Relaxed crystal structures

Zr2Zn2Sn (P63/mmc), relaxed in r2SCAN:
{"group": "P6_3/mmc", "cell": {"a": 4.336, "c": 12.778}, "sites": [["Zr", "4e", 0, 0, 0.1246], ["Zn", "4f", "1/3", "2/3", 0.0101], ["Sn", "2c", "1/3", "2/3", 0.25]]}

Zr2Zn2Sn (Fdd2), relaxed in r2SCAN:
{"group": "Fdd2", "cell": {"a": 9.591, "b": 14.258, "c": 5.582}, "sites": [["Zr", "16b", 0.1774, 0.0517, 0], ["Zn", "16b", 0.1838, 0.1324, 0.4721], ["Sn", "8a", 0, 0, 0.5835]]}

Zr2Zn2Sn (P4/mbm), relaxed in r2SCAN:
{"group": "P4/mbm", "cell": {"a": 6.828, "c": 4.085}, "sites": [["Zr", "4h", 0.1716, 0.6716, 0.5], ["Zn", "4g", 0.3763, 0.8763, 0], ["Sn", "2a", 0, 0, 0]]}

Zr2Zn2Sn (P-31m), relaxed in r2SCAN:
{"group": "P-31m", "cell": {"a": 8.829, "c": 8.461}, "sites": [["Zr", "6k", 0.2745, 0, 0.3284], ["Zr", "4h", "1/3", "2/3", 0.1701], ["Zr", "2d", "1/3", "2/3", 0.5], ["Sn", "6k", 0.617, 0, 0.328], ["Zn", "3f", 0.5, 0, 0], ["Zn", "6i", 0.1652, 0.8348, 0], ["Zn", "2e", 0, 0, 0.1458], ["Zn", "1b", 0, 0, 0.5]]}

Zr2Zn2Sn (P-62m), relaxed in r2SCAN:
{"group": "P-62m", "cell": {"a": 8.791, "c": 21.209}, "sites": [["Zr", "1a", 0, 0, 0], ["Zr", "2c", "1/3", "2/3", 0], ["Zn", "3f", 0.3294, 0, 0], ["Zn", "3f", 0.6701, 0, 0], ["Zn", "6i", 0.4946, 0, 0.0962], ["Zn", "12l", 0.1663, 0.3314, 0.1004], ["Zr", "4h", "1/3", "2/3", 0.1587], ["Zn", "2e", 0, 0, 0.1441], ["Zr", "6i", 0.2799, 0, 0.2257], ["Sn", "6i", 0.6171, 0, 0.2241], ["Zr", "4h", "1/3", "2/3", 0.2943], ["Zn", "2e", 0, 0, 0.2825], ["Zr", "6i", 0.7421, 0, 0.3603], ["Sn", "6i", 0.3895, 0, 0.3628], ["Zr", "4h", "1/3", "2/3", 0.4318], ["Zn", "2e", 0, 0, 0.4347], ["Zr", "3g", 0.2698, 0, 0.5], ["Sn", "3g", 0.6179, 0, 0.5]]}

Zr2Zn2Sn (Cm), relaxed in r2SCAN:
{"group": "Cm", "cell": {"a": 8.74, "b": 15.289, "c": 21.905, "beta": 102.86}, "sites": [["Zr", "2a", 0.27, 0, 0], ["Zr", "4b", 0.867, 0.1345, 0.0003], ["Sn", "2a", 0.6186, 0, -0.0001], ["Sn", "4b", 0.6923, 0.3085, -0.0002], ["Zr", "4b", 0.0389, 0.3334, 0.068], ["Zr", "4b", 0.9629, 0.3342, 0.9317], ["Zn", "2a", 0.0371, 0, 0.0647], ["Zn", "2a", 0.9642, 0, 0.9337], ["Zr", "2a", 0.8198, 0, 0.1379], ["Zr", "4b", 0.2069, 0.1294, 0.1381], ["Zr", "2a", 0.664, 0, 0.8617], ["Zr", "4b", 0.0542, 0.131, 0.8616], ["Sn", "2a", 0.4654, 0, 0.1364], ["Sn", "4b", 0.8823, 0.1945, 0.1364], ["Sn", "2a", 0.3103, 0, 0.8614], ["Sn", "4b", 0.7314, 0.1941, 0.8639], ["Zr", "4b", 0.1145, 0.3335, 0.2042], ["Zr", "4b", 0.8877, 0.3324, 0.7951], ["Zn", "2a", 0.1208, 0, 0.2165], ["Zn", "2a", 0.8849, 0, 0.7879], ["Zr", "2a", 0.434, 0, 0.2732], ["Zr", "4b", 1.0128, 0.1406, 0.273], ["Zr", "2a", 0.12, 0, 0.7214], ["Zr", "4b", 0.7093, 0.1383, 0.7269], ["Sn", "2a", 0.7733, 0, 0.2737], ["Sn", "4b", 0.8446, 0.3091, 0.2736], ["Sn", "2a", 0.4644, 0, 0.7303], ["Sn", "4b", 0.5434, 0.3079, 0.7273], ["Zr", "4b", 0.1893, 0.3332, 0.3375], ["Zr", "4b", 0.818, 0.3322, 0.6576], ["Zn", "2a", 0.1951, 0, 0.3509], ["Zn", "2a", 0.8067, 0, 0.6439], ["Zn", "2a", 0.7152, 0, 0.4008], ["Zn", "4b", 0.9791, 0.2468, 0.4034], ["Zn", "4b", 0.2215, 0.1654, 0.3991], ["Zn", "4b", 0.471, 0.0827, 0.399], ["Zn", "4b", 0.9747, 0.083, 0.3995], ["Zn", "2a", 0.2808, 0, 0.6118], ["Zn", "4b", 0.541, 0.2466, 0.5963], ["Zn", "4b", 0.8002, 0.1614, 0.6128], ["Zn", "4b", 0.0314, 0.0836, 0.5965], ["Zn", "4b", 0.5359, 0.0808, 0.6005], ["Zr", "2a", 0.2701, 0, 0.486], ["Zr", "4b", 0.2708, 0.3316, 0.4813], ["Zn", "2a", 0.9328, 0, 0.4962], ["Zn", "4b", 0.9368, 0.3372, 0.4982], ["Zn", "2a", 0.6265, 0, 0.5109], ["Zn", "4b", 0.6344, 0.3349, 0.5132]]}

Zr10CdZn9Sn5 (Cm), no spin, relaxed in r2SCAN:
{"group": "Cm", "cell": {"a": 8.762, "b": 15.192, "c": 21.917, "beta": 97.77}, "sites": [["Zr", "2a", 0.27, 0, 0], ["Zr", "4b", 0.8648, 0.1351, 0], ["Sn", "2a", 0.6173, 0, -0.0002], ["Sn", "4b", 0.691, 0.3087, -0.0001], ["Zr", "4b", 0.0226, 0.3334, 0.0672], ["Zr", "4b", 0.977, 0.3336, 0.9327], ["Zn", "2a", 0.0213, 0, 0.0643], ["Zn", "2a", 0.9786, 0, 0.9375], ["Zr", "2a", 0.786, 0, 0.136], ["Zr", "4b", 0.1755, 0.1299, 0.1357], ["Zr", "2a", 0.6981, 0, 0.8649], ["Zr", "4b", 0.0823, 0.1282, 0.8652], ["Sn", "2a", 0.4338, 0, 0.1355], ["Sn", "4b", 0.8513, 0.1943, 0.1352], ["Sn", "2a", 0.3436, 0, 0.8649], ["Sn", "4b", 0.7595, 0.1949, 0.8652], ["Zr", "4b", 0.0683, 0.3334, 0.2019], ["Zr", "4b", 0.9323, 0.3334, 0.7982], ["Zn", "2a", 0.0712, 0, 0.2104], ["Zn", "2a", 0.9283, 0, 0.7871], ["Zr", "2a", 0.3664, 0, 0.2699], ["Zr", "4b", 0.9538, 0.1379, 0.2693], ["Zr", "2a", 0.1898, 0, 0.7273], ["Zr", "4b", 0.7675, 0.1411, 0.7281], ["Sn", "2a", 0.707, 0, 0.2692], ["Sn", "4b", 0.7832, 0.3079, 0.2688], ["Sn", "2a", 0.5282, 0, 0.7321], ["Sn", "4b", 0.6007, 0.3093, 0.7331], ["Zr", "4b", 0.1121, 0.333, 0.3344], ["Zr", "4b", 0.8878, 0.3329, 0.6682], ["Zn", "2a", 0.1173, 0, 0.3472], ["Zn", "2a", 0.8849, 0, 0.6598], ["Zn", "2a", 0.6281, 0, 0.3974], ["Zn", "4b", 0.8867, 0.2473, 0.3994], ["Zn", "4b", 0.1348, 0.166, 0.3992], ["Zn", "4b", 0.3823, 0.0833, 0.3988], ["Zn", "4b", 0.8846, 0.0823, 0.3972], ["Zn", "2a", 0.3579, 0, 0.6031], ["Zn", "4b", 0.6211, 0.2453, 0.6024], ["Zn", "4b", 0.8687, 0.1645, 0.6069], ["Zn", "4b", 0.1147, 0.0822, 0.6061], ["Zn", "4b", 0.6206, 0.0824, 0.6069], ["Zr", "2a", 0.1577, 0, 0.4765], ["Zr", "4b", 0.1593, 0.335, 0.4705], ["Cd", "2a", 0.8407, 0, 0.5284], ["Cd", "4b", 0.8437, 0.3318, 0.5239], ["Zn", "2a", 0.5009, 0, 0.5042], ["Zn", "4b", 0.5029, 0.3346, 0.504]]}

Zr2Zn2Sn (Cmmm), relaxed in r2SCAN:
{"group": "Cmmm", "cell": {"a": 4.294, "b": 13.396, "c": 3.274}, "sites": [["Zr", "4j", 0, 0.378, 0.5], ["Zn", "4i", 0, 0.2036, 0], ["Sn", "2a", 0, 0, 0]]}

Zr2Zn2In (Cmmm), no spin, relaxed in r2SCAN:
{"group": "Cmmm", "cell": {"a": 4.283, "b": 13.59, "c": 3.244}, "sites": [["Zr", "4j", 0, 0.3769, 0.5], ["Zn", "4i", 0, 0.2024, 0], ["In", "2a", 0, 0, 0]]}

Zr2Zn2In (P4/mbm), no spin, relaxed in r2SCAN:
{"group": "P4/mbm", "cell": {"a": 6.814, "c": 4.107}, "sites": [["Zr", "4h", 0.168, 0.668, 0.5], ["Zn", "4g", 0.3735, 0.8735, 0], ["In", "2a", 0, 0, 0]]}

Zr2Zn2Sn (Immm), relaxed in r2SCAN:
{"group": "Immm", "cell": {"a": 8.437, "b": 5.671, "c": 4.003}, "sites": [["Zr", "4f", 0.2105, 0.5, 0], ["Zn", "4h", 0, 0.2949, 0.5], ["Sn", "2a", 0, 0, 0]]}

Zr2Zn2Sn (P4/m), relaxed in r2SCAN:
{"group": "P4/m", "cell": {"a": 6.821, "c": 4.139}, "sites": [["Sn", "1a", 0, 0, 0], ["Sn", "1d", 0.5, 0.5, 0.5], ["Zn", "4j", 0.4037, 0.182, 0], ["Zr", "4k", 0.1238, 0.3081, 0.5]]}

Zr2Zn2Sn (Pmmm), relaxed in r2SCAN:
{"group": "Pmmm", "cell": {"a": 4.29, "b": 13.607, "c": 3.254}, "sites": [["Zr", "1c", 0, 0, 0.5], ["Sn", "2o", 0.5, 0.12, 0], ["Zr", "2n", 0, 0.2357, 0.5], ["Zn", "2o", 0.5, 0.3209, 0], ["Zn", "2m", 0, 0.4105, 0], ["Zr", "1h", 0.5, 0.5, 0.5]]}

Zr2Zn2Sn (I41/amd), relaxed in r2SCAN:
{"group": "I4_1/amd", "origin": 1, "cell": {"a": 3.873, "c": 25.773}, "sites": [["Sn", "4a", 0, 0, 0], ["Zn", "8e", 0, 0, 0.0996], ["Zr", "8e", 0, 0, 0.566]]}

ZrZn5 (P6/mmm), relaxed in r2SCAN:
{"group": "P6/mmm", "cell": {"a": 5.121, "c": 4.059}, "sites": [["Zr", "1a", 0, 0, 0], ["Zn", "2c", "1/3", "2/3", 0], ["Zn", "3g", 0.5, 0, 0.5]]}

Zr2Zn2Sn (C2/m), relaxed in r2SCAN:
{"group": "C2/m", "cell": {"a": 10.214, "b": 4.22, "c": 10.045, "beta": 116.14}, "sites": [["Zr", "4i", 0.0272, 0, 0.3511], ["Zr", "4i", 0.176, 0, 0.1051], ["Zn", "4i", 0.2665, 0, 0.6601], ["Zn", "4i", 0.3604, 0, 0.4319], ["Sn", "4i", 0.4634, 0, 0.1253]]}
